Relaxed structures from a DFT study of As on B's site next to interstitial H in BAs (F-43m)

They can include metastable forms and reference structures, such as a clean host or a free molecule. Learned potentials proposed many of the starting structures, and made any amorphous part.

A periodic cell (As129B127H, charge +1), relaxed in HSE06:
257
Lattice="-9.5423 9.5423 9.5423 9.5423 -9.5423 9.5423 9.5423 9.5423 -9.5423" pbc="T T T"
As 8.361 8.352 -8.343
B 9.549 7.154 -7.151
B 7.188 9.539 -7.118
As 8.35 5.963 -5.964
As 5.962 8.352 -5.949
B 4.777 4.759 -4.758
B 9.542 4.771 -4.771
B 7.159 7.154 -4.767
B 4.769 9.544 -4.76
As 3.581 3.574 -3.572
As 8.343 3.582 -3.581
As 13.113 3.606 -3.603
As 5.963 5.964 -3.575
As 10.731 5.971 -3.581
As 3.576 8.347 -3.572
As 8.35 8.35 -3.575
As 5.966 10.737 -3.572
As 3.581 13.122 -3.572
B 4.773 2.383 -2.383
B 9.531 2.39 -2.388
B 14.317 2.425 -2.417
B 2.389 4.772 -2.385
B 7.155 4.773 -2.384
B 11.923 4.782 -2.388
B 4.772 7.156 -2.383
B 9.54 7.159 -2.384
B 2.386 9.541 -2.382
B 7.157 9.541 -2.383
B 4.772 11.927 -2.382
B 2.391 14.309 -2.382
As 12.971 1.342 -1.308
As 3.58 1.192 -1.193
As 8.342 1.195 -1.195
As 1.198 3.581 -1.194
As 5.962 3.579 -1.193
As 10.702 3.612 -1.198
As 3.579 5.965 -1.192
As 8.34 5.973 -1.193
As 1.192 8.349 -1.192
As 5.964 8.35 -1.192
As 3.585 10.728 -1.191
As 1.216 13.098 -1.191
B 9.531 0.002 0.002
B 2.387 2.385 -0.002
B 7.153 2.385 -0.002
B 11.877 2.437 0.018
B 0.012 4.784 -0.006
B 4.77 4.771 -0.001
B 9.524 4.789 0.003
B 2.388 7.16 -0.002
B 7.153 7.161 0.001
B 0 9.541 0.001
B 4.774 9.539 0
B 2.399 11.914 0.001
B 7.153 11.925 -0.002
B 0.045 14.268 0.015
As 3.58 -1.193 1.192
As 8.342 -1.195 1.194
As 1.197 1.193 1.193
As 5.962 1.185 1.185
As 10.714 1.198 1.198
As -1.169 3.606 1.2
As 3.578 3.576 1.19
As 8.343 3.58 1.19
As 13.116 3.599 1.198
As 1.197 5.97 1.19
As 5.962 5.964 1.19
As 10.733 5.97 1.19
As 3.579 8.349 1.19
As -1.194 8.35 1.192
As 8.35 8.351 1.19
As 1.195 10.732 1.193
As 5.964 10.734 1.19
As -1.188 13.11 1.197
As 3.581 13.119 1.193
As 1.203 15.501 1.197
As 12.971 -1.307 1.342
As 15.621 1.342 1.342
B 4.773 -2.383 2.383
B 9.531 -2.388 2.39
B 14.317 -2.417 2.425
B 2.387 -0.002 2.385
B 7.153 -0.001 2.385
B 11.876 0.018 2.437
B 0.007 2.388 2.388
B 4.769 2.372 2.372
B 9.533 2.392 2.391
B 14.295 2.437 2.437
B -2.384 4.782 2.39
B 2.382 4.771 2.379
B 7.153 4.767 2.38
B 11.922 4.781 2.391
B -0.001 7.158 2.382
B 4.768 7.155 2.381
B 9.546 7.16 2.38
B 2.385 9.54 2.384
B 7.158 9.545 2.381
B 0 11.921 2.389
B 4.773 11.928 2.384
B -2.383 14.306 2.391
B 2.392 14.313 2.389
As 3.581 -3.572 3.574
As 8.343 -3.581 3.582
As 13.113 -3.603 3.606
As 1.198 -1.194 3.581
As 5.962 -1.193 3.579
As 10.702 -1.198 3.612
As -1.169 1.2 3.606
As 3.578 1.19 3.576
As 8.343 1.19 3.58
As 13.116 1.198 3.599
As -3.574 3.612 3.612
As 1.197 3.58 3.58
As 5.961 3.555 3.555
As 10.732 3.581 3.581
As -1.19 5.971 3.582
As 3.574 5.958 3.568
As 8.353 5.96 3.565
As 1.19 8.348 3.573
As 5.965 8.349 3.567
As -3.579 8.351 3.579
As -1.199 10.732 3.574
As 3.578 10.735 3.574
As -3.578 13.115 3.581
As 1.19 13.123 3.574
B 4.755 4.726 4.726
B 7.16 7.153 4.744
B 4.777 -4.758 4.759
B 9.542 -4.771 4.771
B 2.389 -2.385 4.772
B 7.155 -2.384 4.773
B 11.923 -2.388 4.782
B 0.012 -0.006 4.784
B 4.77 -0.001 4.771
B 9.524 0.003 4.789
B -2.384 2.39 4.782
B 2.382 2.379 4.771
B 7.153 2.38 4.767
B 11.922 2.392 4.78
B -4.775 4.789 4.789
B -0.001 4.771 4.771
B 9.541 4.773 4.772
B -2.388 7.159 4.773
B 2.379 7.154 4.764
B -4.77 9.543 4.771
B -0.013 9.537 4.759
B 4.772 9.541 4.764
B -2.387 11.924 4.772
B 2.383 11.93 4.763
As 5.944 5.896 5.895
As 8.418 8.369 5.895
As 1.165 10.742 5.939
As 8.35 -5.964 5.963
As 5.963 -3.575 5.963
As 10.731 -3.581 5.97
As 3.579 -1.192 5.964
As 8.34 -1.193 5.973
As 1.197 1.19 5.97
As 5.962 1.191 5.963
As 10.733 1.19 5.97
As -1.19 3.582 5.97
As 3.574 3.568 5.958
As 8.353 3.565 5.96
As -3.579 5.973 5.973
As 1.192 5.963 5.963
As 10.748 5.96 5.96
As -1.197 8.35 5.963
As -5.962 8.351 5.963
As 3.572 8.352 5.952
As -3.579 10.734 5.964
As 5.962 10.742 5.952
B 4.726 7.086 7.086
H 7.202 7.111 7.111
B 2.346 9.539 7.125
B 7.227 9.587 7.086
B 9.549 -7.151 7.154
B 7.159 -4.767 7.154
B 4.772 -2.383 7.156
B 9.54 -2.384 7.158
B 2.388 -0.002 7.16
B 7.153 0.001 7.16
B -0.001 2.382 7.158
B 4.768 2.381 7.155
B 9.546 2.38 7.16
B 7.16 4.744 7.153
B -2.388 4.773 7.158
B 2.379 4.764 7.154
B -4.772 7.161 7.16
B -0.005 7.154 7.154
B 9.57 7.153 7.153
B -7.152 9.545 7.155
B -2.388 9.541 7.156
As 6.322 7.991 7.991
As 3.576 -3.572 8.347
As 8.35 -3.575 8.35
As 1.192 -1.191 8.349
As 5.964 -1.191 8.349
As 3.579 1.191 8.349
As 1.19 3.573 8.348
As 5.965 3.567 8.348
As -1.197 5.964 8.35
As -8.338 8.349 8.348
As -3.58 8.35 8.349
As 8.361 -8.343 8.351
As 5.962 -5.949 8.351
As -1.194 1.192 8.35
As 8.35 1.191 8.351
As -3.579 3.579 8.351
As 8.418 5.896 8.369
As -5.962 5.963 8.351
As 3.572 5.952 8.351
As 1.178 8.352 8.351
B 7.188 -7.118 9.538
B 4.769 -4.76 9.544
B 2.386 -2.382 9.541
B 7.157 -2.383 9.541
B 0 0.001 9.541
B 4.774 0 9.539
B 2.386 2.384 9.54
B 7.158 2.381 9.545
B -4.77 4.771 9.543
B -0.013 4.759 9.537
B 4.772 4.764 9.541
B 2.346 7.125 9.538
B -7.152 7.155 9.545
B -2.388 7.156 9.541
B -9.536 9.541 9.541
B -4.772 9.539 9.539
As 4.835 9.478 9.478
B 7.227 7.086 9.587
As 5.966 -3.572 10.737
As 3.585 -1.191 10.728
As 1.195 1.193 10.732
As 5.964 1.191 10.734
As -1.199 3.574 10.732
As 3.578 3.574 10.735
As 1.165 5.939 10.742
As -3.579 5.965 10.734
As 5.962 5.952 10.741
B 4.772 -2.382 11.927
B 2.399 0.001 11.914
B 7.153 -0.002 11.925
B 0 2.389 11.921
B 4.773 2.384 11.928
B -2.387 4.772 11.924
B 2.383 4.763 11.93
As 3.581 -3.572 13.122
As 1.216 -1.191 13.097
As -1.188 1.197 13.11
As 3.581 1.193 13.118
As -3.578 3.581 13.115
As 1.19 3.574 13.123
B 2.391 -2.382 14.309
B 0.045 0.016 14.268
B -2.383 2.392 14.306
B 2.392 2.389 14.313
As 1.203 1.197 15.501

A periodic cell (As129B127H, net moment 1 μB), relaxed in HSE06:
257
Lattice="-9.5423 9.5423 9.5423 9.5423 -9.5423 9.5423 9.5423 9.5423 -9.5423" pbc="T T T"
As 8.144 8.145 -8.098
B 9.553 7.101 -7.085
B 7.101 9.553 -7.085
As 8.345 5.919 -5.921
B 4.769 4.769 -4.769
B 7.15 7.151 -4.758
B 9.544 4.744 -4.744
B 4.743 9.544 -4.744
As 3.577 3.578 -3.576
As 8.349 3.563 -3.563
As 13.11 3.585 -3.583
As 5.959 5.96 -3.569
As 10.732 5.963 -3.574
As 3.563 8.35 -3.563
As 8.347 8.348 -3.575
As 5.962 10.733 -3.574
As 3.584 13.111 -3.583
B 4.777 2.388 -2.386
B 9.542 2.377 -2.378
B 14.298 2.394 -2.393
B 2.387 4.778 -2.386
B 7.158 4.769 -2.381
B 11.922 4.775 -2.384
B 4.768 7.159 -2.381
B 9.541 7.157 -2.384
B 2.376 9.543 -2.378
B 7.156 9.541 -2.384
B 4.775 11.923 -2.384
B 2.393 14.298 -2.393
As 3.589 1.199 -1.191
As 8.35 1.189 -1.19
As 13.116 1.195 -1.195
As 1.198 3.59 -1.191
As 5.967 3.581 -1.19
As 10.733 3.578 -1.192
As 3.58 5.968 -1.19
As 8.349 5.965 -1.191
As 5.964 8.35 -1.191
As 1.188 8.35 -1.19
As 3.577 10.733 -1.192
As 1.194 13.116 -1.195
B 4.777 0 0
B 14.305 0.001 0.001
B 2.412 2.413 0.004
B 7.158 2.385 0
B 11.925 2.386 -0.001
B -0.001 4.778 0
B 4.785 4.786 0.001
B 9.541 4.771 0
B 2.384 7.158 0
B 7.16 7.161 0.001
B 4.77 9.541 0
B 9.54 9.541 0
B 2.385 11.926 -0.001
B 0.001 14.305 0.001
As 3.589 -1.191 1.198
As 8.35 -1.189 1.188
As 13.116 -1.195 1.195
As 5.966 1.194 1.194
As 10.733 1.189 1.188
As 15.499 1.195 1.195
As -1.191 3.59 1.198
As 3.597 3.598 1.19
As 8.349 3.577 1.191
As 13.116 3.581 1.191
As 1.194 5.967 1.194
As 5.971 5.971 1.191
As 10.733 5.965 1.191
As 3.576 8.35 1.191
As -1.19 8.35 1.188
As 8.35 8.35 1.192
As 1.188 10.734 1.188
As 5.964 10.734 1.191
As -1.195 13.116 1.195
As 3.58 13.116 1.191
As 1.195 15.5 1.195
As 1.29 1.29 1.29
B 4.777 -2.386 2.388
B 9.542 -2.377 2.377
B 14.298 -2.392 2.393
B 2.412 0.004 2.412
B 7.158 0 2.384
B 11.925 0 2.385
B 0.004 2.413 2.412
B 4.774 2.387 2.387
B 9.541 2.377 2.376
B 14.309 2.388 2.387
B -2.386 4.778 2.388
B 2.387 4.774 2.387
B 7.157 4.771 2.383
B 11.925 4.769 2.382
B 0 7.158 2.384
B 4.771 7.157 2.383
B 9.541 7.156 2.384
B -2.378 9.543 2.377
B 2.376 9.542 2.376
B 7.155 9.541 2.384
B -0.001 11.926 2.385
B 4.768 11.926 2.382
B -2.393 14.298 2.393
B 2.387 14.31 2.387
As 3.577 -3.575 3.577
As 8.349 -3.563 3.563
As 13.11 -3.582 3.584
As 1.198 -1.191 3.589
As 5.967 -1.19 3.58
As 10.733 -1.191 3.578
As 15.461 -1.197 3.621
As -1.191 1.199 3.589
As 3.597 1.191 3.597
As 8.349 1.192 3.577
As 13.116 1.191 3.58
As -3.576 3.578 3.577
As 1.19 3.598 3.597
As 5.965 3.58 3.579
As 10.734 3.564 3.563
As -1.19 5.968 3.58
As 3.579 5.966 3.579
As 8.349 5.961 3.574
As -3.563 8.35 3.563
As 1.191 8.35 3.577
As 5.96 8.35 3.574
As -1.192 10.733 3.578
As 3.563 10.734 3.563
As -3.583 13.111 3.584
As 1.19 13.116 3.58
B 9.544 -4.743 4.743
B 9.541 4.744 4.744
B -4.744 9.544 4.743
B 4.744 9.541 4.744
B 4.769 -4.768 4.769
B 2.387 -2.386 4.777
B 7.158 -2.381 4.768
B 11.922 -2.383 4.775
B -0.001 0 4.777
B 4.785 0.002 4.785
B 9.541 0.001 4.771
B -2.386 2.388 4.777
B 2.387 2.387 4.774
B 7.157 2.384 4.771
B 11.925 2.382 4.768
B -4.769 4.769 4.769
B 0.001 4.786 4.785
B 4.772 4.773 4.772
B -2.381 7.159 4.768
B 2.383 7.157 4.771
B 7.157 7.158 4.766
B 0 9.541 4.771
B -2.384 11.923 4.775
B 2.382 11.926 4.768
As 8.345 -5.92 5.919
As 10.745 5.918 5.918
As 5.918 10.746 5.918
As 5.959 -3.569 5.959
As 10.732 -3.574 5.962
As 3.58 -1.19 5.967
As 8.349 -1.191 5.964
As 1.194 1.194 5.966
As 5.971 1.192 5.971
As 10.733 1.192 5.964
As -1.19 3.581 5.967
As 3.579 3.58 5.965
As 8.349 3.574 5.96
As -3.569 5.96 5.959
As 1.191 5.971 5.971
As 5.966 5.967 5.966
As -1.191 8.35 5.964
As 3.574 8.35 5.96
As 8.353 8.353 5.955
As -3.574 10.733 5.962
As 1.191 10.734 5.964
B 9.553 -7.084 7.101
B 9.561 7.101 7.101
B -7.085 9.553 7.101
B 7.101 9.561 7.101
B 7.15 -4.758 7.15
B 4.768 -2.381 7.158
B 9.541 -2.383 7.156
B 2.384 0 7.158
B 7.16 0.001 7.16
B 0 2.385 7.158
B 4.771 2.384 7.157
B 9.541 2.384 7.155
B -2.381 4.769 7.158
B 2.383 4.771 7.157
B 7.157 4.767 7.158
B -4.758 7.151 7.15
B 0 7.161 7.16
B 4.766 7.158 7.158
B -2.384 9.541 7.156
B 2.384 9.541 7.155
As 8.144 -8.097 8.144
As -8.098 8.144 8.144
As 5.919 -5.92 8.345
As 3.563 -3.563 8.349
As 8.347 -3.574 8.348
As 1.188 -1.189 8.35
As 5.964 -1.191 8.349
As -1.19 1.189 8.35
As 3.576 1.192 8.349
As 8.35 1.192 8.35
As -3.563 3.563 8.349
As 1.191 3.577 8.349
As 5.96 3.574 8.349
As -5.921 5.919 8.345
As -1.191 5.965 8.349
As 3.574 5.961 8.349
As -3.575 8.348 8.348
As 1.192 8.35 8.35
As 8.353 5.956 8.353
As 5.955 8.354 8.353
H 8.44 8.441 8.44
As 9.349 9.35 9.349
B 4.743 -4.743 9.544
B 2.377 -2.377 9.542
B 7.156 -2.383 9.541
B 4.77 0.001 9.541
B 9.54 0 9.54
B -2.378 2.377 9.542
B 2.376 2.377 9.541
B 7.155 2.384 9.541
B -4.744 4.743 9.544
B 4.744 4.744 9.541
B 0 4.771 9.541
B -2.384 7.157 9.541
B 2.384 7.156 9.541
B 0 9.541 9.54
B 7.101 -7.084 9.553
B -7.085 7.101 9.553
B 7.101 7.101 9.561
As 5.962 -3.574 10.732
As 3.577 -1.191 10.733
As 1.188 1.189 10.734
As 5.964 1.192 10.733
As -1.192 3.578 10.733
As 3.563 3.564 10.734
As 5.918 5.918 10.745
As -3.574 5.963 10.732
As 1.191 5.965 10.733
B 4.775 -2.383 11.922
B 2.385 0 11.925
B -0.001 2.386 11.925
B 4.768 2.382 11.925
B -2.384 4.775 11.922
B 2.382 4.769 11.925
As 3.584 -3.582 13.11
As 1.194 -1.195 13.116
As -1.195 1.195 13.116
As 3.58 1.191 13.116
As -3.583 3.585 13.11
As 1.19 3.581 13.116
B 2.393 -2.392 14.298
B 0.001 0.001 14.305
B -2.393 2.394 14.298
B 2.387 2.388 14.309
As 3.621 -1.197 15.461
As 1.195 1.195 15.499

A periodic cell (As129B127H, charge -1), relaxed in HSE06:
257
Lattice="-9.5423 9.5423 9.5423 9.5423 -9.5423 9.5423 9.5423 9.5423 -9.5423" pbc="T T T"
As 8.122 8.123 -8.085
B 9.55 7.102 -7.087
B 7.102 9.551 -7.087
As 8.348 5.922 -5.923
B 4.769 4.77 -4.769
B 7.152 7.152 -4.761
B 9.543 4.742 -4.742
B 4.742 9.543 -4.742
As 3.577 3.577 -3.576
As 8.35 3.563 -3.563
As 13.112 3.584 -3.582
As 5.961 5.961 -3.571
As 10.733 5.963 -3.575
As 8.349 8.349 -3.578
As 3.563 8.351 -3.563
As 5.963 10.733 -3.575
As 3.584 13.112 -3.582
B 4.776 2.387 -2.384
B 9.542 2.376 -2.377
B 14.3 2.393 -2.393
B 2.387 4.776 -2.384
B 7.158 4.769 -2.381
B 11.923 4.776 -2.385
B 4.768 7.159 -2.381
B 9.541 7.158 -2.385
B 2.376 9.543 -2.377
B 7.157 9.542 -2.385
B 4.775 11.923 -2.385
B 2.393 14.301 -2.393
As 3.582 1.201 -1.191
As 8.35 1.189 -1.19
As 13.119 1.194 -1.195
As 1.201 3.583 -1.191
As 5.967 3.582 -1.191
As 10.734 3.578 -1.192
As 3.581 5.967 -1.191
As 8.35 5.966 -1.193
As 1.188 8.35 -1.19
As 5.965 8.351 -1.193
As 3.577 10.735 -1.192
As 1.194 13.119 -1.195
B 4.773 0.001 0
B 14.31 0 -0.001
B 2.418 2.419 0.013
B 7.157 2.384 -0.001
B 11.927 2.385 -0.002
B 0 4.773 0
B 4.79 4.791 0.002
B 9.542 4.771 -0.001
B 2.384 7.157 -0.001
B 7.163 7.163 0
B 4.771 9.542 -0.001
B 9.541 9.541 0
B 2.385 11.927 -0.002
B 0 14.311 -0.001
As 3.582 -1.19 1.2
As 8.35 -1.189 1.188
As 13.119 -1.194 1.193
As 5.964 1.194 1.193
As 10.734 1.188 1.187
As 15.506 1.197 1.195
As -1.19 3.583 1.2
As 3.601 3.601 1.189
As 8.349 3.576 1.19
As 13.117 3.581 1.19
As 1.194 5.965 1.193
As 5.974 5.974 1.19
As 10.733 5.965 1.191
As 3.576 8.349 1.19
As -1.189 8.35 1.188
As 8.351 8.352 1.192
As 1.188 10.735 1.187
As 5.965 10.734 1.191
As -1.194 13.119 1.193
As 3.581 13.117 1.19
As 1.196 15.506 1.195
As 1.315 1.315 1.314
B 4.776 -2.383 2.386
B 9.542 -2.376 2.375
B 14.3 -2.391 2.392
B 2.418 0.014 2.417
B 7.157 0 2.383
B 11.927 0 2.384
B 0.014 2.418 2.417
B 4.774 2.388 2.387
B 9.542 2.376 2.375
B 14.31 2.386 2.385
B -2.383 4.776 2.386
B 2.388 4.775 2.387
B 7.158 4.771 2.382
B 11.926 4.769 2.381
B 0 7.157 2.383
B 4.771 7.158 2.382
B 9.541 7.157 2.384
B -2.376 9.543 2.375
B 2.375 9.543 2.375
B 7.156 9.542 2.384
B -0.001 11.927 2.384
B 4.768 11.927 2.381
B -2.392 14.301 2.392
B 2.386 14.311 2.385
As 3.577 -3.574 3.576
As 8.35 -3.562 3.562
As 13.112 -3.581 3.583
As 1.201 -1.19 3.581
As 5.967 -1.189 3.581
As 10.734 -1.191 3.577
As 15.464 -1.193 3.619
As -1.19 1.201 3.581
As 3.601 1.19 3.6
As 8.349 1.191 3.575
As 13.117 1.191 3.58
As -3.575 3.577 3.576
As 1.189 3.601 3.6
As 5.966 3.579 3.578
As 10.733 3.562 3.561
As -1.19 5.967 3.581
As 3.579 5.966 3.578
As 8.349 5.96 3.573
As 1.191 8.349 3.575
As 5.959 8.35 3.573
As -3.562 8.351 3.562
As -1.191 10.735 3.577
As 3.562 10.733 3.561
As -3.581 13.112 3.583
As 1.191 13.117 3.58
B 9.543 -4.741 4.741
B 9.542 4.741 4.74
B -4.742 9.543 4.741
B 4.741 9.542 4.74
B 4.769 -4.768 4.768
B 2.387 -2.383 4.775
B 7.158 -2.38 4.768
B 11.923 -2.384 4.775
B 0 0.001 4.772
B 4.79 0.004 4.79
B 9.542 0.001 4.77
B -2.383 2.387 4.775
B 2.388 2.388 4.773
B 7.158 2.384 4.77
B 11.926 2.382 4.767
B -4.768 4.77 4.768
B 0.003 4.791 4.79
B 4.772 4.773 4.772
B -2.381 7.159 4.768
B 2.383 7.158 4.77
B 7.158 7.158 4.763
B 0 9.542 4.77
B -2.384 11.923 4.775
B 2.382 11.926 4.767
As 8.348 -5.922 5.921
As 10.741 5.919 5.918
As -5.923 8.349 5.921
As 5.919 10.742 5.918
As 5.961 -3.57 5.96
As 10.733 -3.574 5.962
As 3.581 -1.189 5.966
As 8.35 -1.191 5.964
As 1.194 1.194 5.964
As 5.974 1.191 5.973
As 10.733 1.193 5.964
As -1.19 3.582 5.966
As 3.579 3.579 5.965
As 8.349 3.574 5.958
As -3.57 5.961 5.96
As 1.191 5.974 5.973
As 5.966 5.967 5.965
As 3.573 8.35 5.959
As 8.348 8.349 5.958
As -1.192 8.351 5.964
As -3.575 10.733 5.962
As 1.192 10.734 5.964
B 9.55 -7.086 7.101
B 9.558 7.1 7.098
B -7.086 9.551 7.101
B 7.099 9.558 7.098
B 7.152 -4.76 7.151
B 4.768 -2.38 7.157
B 9.541 -2.384 7.157
B 2.384 0 7.156
B 7.163 0.001 7.162
B 0 2.384 7.156
B 4.771 2.383 7.157
B 9.541 2.385 7.155
B -2.381 4.769 7.157
B 2.383 4.771 7.157
B 7.158 4.764 7.157
B -4.76 7.152 7.151
B 0.001 7.163 7.162
B 4.764 7.158 7.157
B -2.385 9.542 7.157
B 2.385 9.542 7.155
As 8.122 -8.083 8.121
As -8.084 8.122 8.121
As 5.921 -5.922 8.348
As 3.563 -3.562 8.35
As 8.349 -3.577 8.348
As 1.188 -1.189 8.349
As 5.965 -1.191 8.349
As -1.189 1.189 8.349
As 3.576 1.191 8.348
As -3.562 3.563 8.35
As 1.191 3.576 8.348
As 5.959 3.574 8.349
As -5.923 5.922 8.348
As -1.192 5.966 8.349
As 3.573 5.96 8.349
As 8.348 5.96 8.348
As -3.577 8.349 8.348
As 5.959 8.349 8.348
As 8.351 1.193 8.351
As 1.193 8.352 8.351
H 8.44 8.441 8.44
As 9.35 9.351 9.349
B 7.102 -7.086 9.549
B 4.742 -4.741 9.542
B 2.376 -2.376 9.541
B 7.157 -2.384 9.54
B 4.771 0.001 9.541
B 9.541 0.001 9.54
B -2.376 2.376 9.541
B 2.375 2.376 9.541
B 7.156 2.385 9.541
B -4.741 4.742 9.542
B 4.741 4.741 9.541
B 0 4.771 9.541
B -7.086 7.102 9.549
B -2.385 7.158 9.54
B 2.385 7.157 9.541
B 0 9.541 9.54
B 7.099 7.099 9.557
As 5.963 -3.574 10.732
As 3.577 -1.191 10.733
As 1.188 1.188 10.734
As 5.965 1.193 10.733
As -1.191 3.578 10.733
As 3.562 3.562 10.732
As 5.919 5.919 10.741
As -3.575 5.963 10.732
As 1.192 5.965 10.733
B 4.775 -2.384 11.922
B 2.385 0 11.926
B -0.001 2.385 11.926
B 4.768 2.382 11.925
B -2.384 4.776 11.922
B 2.382 4.769 11.925
As 3.584 -3.581 13.111
As 1.194 -1.194 13.118
As -1.194 1.194 13.118
As 3.581 1.191 13.116
As -3.581 3.584 13.111
As 1.191 3.581 13.116
B 2.393 -2.391 14.3
B 0 0 14.31
B -2.392 2.393 14.3
B 2.386 2.386 14.31
As 1.196 1.197 15.505
